Relaxed structures from a DFT study of P at the Σ17 (530)[001] symmetric tilt grain boundary in bcc Mo

They can include metastable forms and reference structures, such as a clean host or a free molecule. Learned potentials proposed many of the starting structures, and made any amorphous part.

A slab (Mo144P), relaxed in r2SCAN with the first 24 atoms held:
145
Lattice="9.4523 0 0 4.7262 9.186 0 0 0 38.2" pbc="T T F"
Mo 6.023 6.921 17.161
Mo 9.173 6.921 17.161
Mo 12.324 6.921 17.161
Mo 4.504 4.785 17.497
Mo 7.655 4.785 17.497
Mo 10.805 4.785 17.497
Mo 2.467 2.535 18.453
Mo 5.617 2.535 18.453
Mo 8.768 2.535 18.453
Mo 0.922 0.34 18.576
Mo 4.073 0.34 18.576
Mo 7.224 0.34 18.576
Mo 3.309 4.919 19.626
Mo 6.46 4.919 19.626
Mo 9.611 4.919 19.626
Mo 4.865 7.111 19.786
Mo 8.016 7.111 19.786
Mo 11.166 7.111 19.786
Mo 2.136 0.156 20.697
Mo 5.287 0.156 20.697
Mo 8.438 0.156 20.697
Mo 3.657 2.296 21.05
Mo 6.808 2.296 21.05
Mo 9.958 2.296 21.05
Mo 4.354 4.057 6.493
Mo 7.504 4.056 6.493
Mo 10.655 4.056 6.493
Mo 2.773 2.099 6.913
Mo 5.924 2.099 6.913
Mo 9.075 2.099 6.913
Mo 5.922 9.106 7.472
Mo 9.073 9.106 7.471
Mo 12.224 9.106 7.471
Mo 4.345 6.978 7.935
Mo 7.496 6.978 7.935
Mo 10.647 6.978 7.935
Mo 2.772 4.777 8.416
Mo 5.923 4.777 8.416
Mo 9.074 4.777 8.416
Mo 4.348 2.585 9.037
Mo 7.499 2.585 9.037
Mo 10.65 2.585 9.037
Mo 2.77 0.432 9.54
Mo 5.92 0.432 9.54
Mo 9.071 0.432 9.54
Mo 5.922 7.446 10.056
Mo 9.073 7.446 10.056
Mo 12.223 7.446 10.056
Mo 4.35 5.301 10.603
Mo 7.501 5.301 10.603
Mo 10.652 5.301 10.603
Mo 2.771 3.143 11.171
Mo 5.921 3.143 11.171
Mo 9.072 3.143 11.171
Mo 1.195 0.973 11.715
Mo 4.346 0.973 11.715
Mo 7.496 0.973 11.715
Mo 4.346 8.009 12.23
Mo 7.497 8.009 12.23
Mo 10.647 8.009 12.23
Mo 5.925 5.856 12.777
Mo 9.076 5.856 12.777
Mo 12.227 5.856 12.777
Mo 4.348 3.684 13.319
Mo 7.499 3.684 13.319
Mo 10.65 3.684 13.319
Mo 2.765 1.528 13.872
Mo 5.916 1.529 13.872
Mo 9.067 1.529 13.872
Mo 5.919 8.548 14.403
Mo 9.069 8.548 14.403
Mo 12.22 8.548 14.403
Mo 4.373 6.405 14.928
Mo 7.523 6.405 14.928
Mo 10.674 6.405 14.928
Mo 2.802 4.208 15.453
Mo 5.952 4.208 15.453
Mo 9.103 4.208 15.453
Mo 1.131 2.083 16.062
Mo 4.282 2.083 16.062
Mo 7.433 2.083 16.062
Mo 7.426 9.074 16.515
Mo 10.577 9.074 16.515
Mo 13.728 9.074 16.515
Mo 5.074 4.442 21.68
Mo 8.224 4.441 21.681
Mo 11.376 4.442 21.681
Mo 3.504 6.64 22.146
Mo 6.656 6.639 22.145
Mo 9.806 6.638 22.148
Mo 5.166 8.765 22.747
Mo 8.316 8.764 22.745
Mo 11.468 8.763 22.745
Mo 2.011 1.772 23.276
Mo 5.163 1.774 23.277
Mo 8.315 1.773 23.277
Mo 3.56 3.918 23.8
Mo 6.714 3.918 23.801
Mo 9.863 3.916 23.802
Mo 5.135 6.082 24.329
Mo 8.286 6.082 24.332
Mo 11.436 6.083 24.332
Mo 6.718 8.238 24.885
Mo 9.868 8.235 24.883
Mo 13.019 8.238 24.885
Mo 3.567 1.22 25.423
Mo 6.719 1.22 25.423
Mo 9.87 1.224 25.428
Mo 1.99 3.381 25.972
Mo 5.139 3.385 25.971
Mo 8.29 3.381 25.972
Mo 3.563 5.532 26.494
Mo 6.716 5.532 26.494
Mo 9.865 5.523 26.494
Mo 5.138 7.698 27.035
Mo 8.29 7.693 27.041
Mo 11.438 7.692 27.04
Mo 2.003 0.678 27.593
Mo 5.144 0.662 27.582
Mo 8.285 0.677 27.593
Mo 3.578 2.817 28.131
Mo 6.702 2.816 28.131
Mo 9.865 2.812 28.15
Mo 5.14 5.002 28.674
Mo 8.29 4.973 28.683
Mo 11.439 4.973 28.682
Mo 6.727 7.145 29.185
Mo 9.868 7.122 29.173
Mo 13.008 7.143 29.185
Mo 0.416 0.124 29.738
Mo 3.58 0.141 29.781
Mo 6.703 0.138 29.78
Mo 5.141 2.352 30.221
Mo 2.032 2.322 30.307
Mo 8.249 2.326 30.312
Mo 3.564 4.488 30.734
Mo 6.718 4.487 30.738
Mo 9.866 4.494 30.789
Mo 8.312 6.638 31.298
Mo 11.426 6.639 31.301
Mo 5.144 6.664 31.287
Mo 9.87 8.572 31.739
Mo 6.698 8.728 31.713
Mo 13.047 8.72 31.713
P 9.868 1.508 31.99
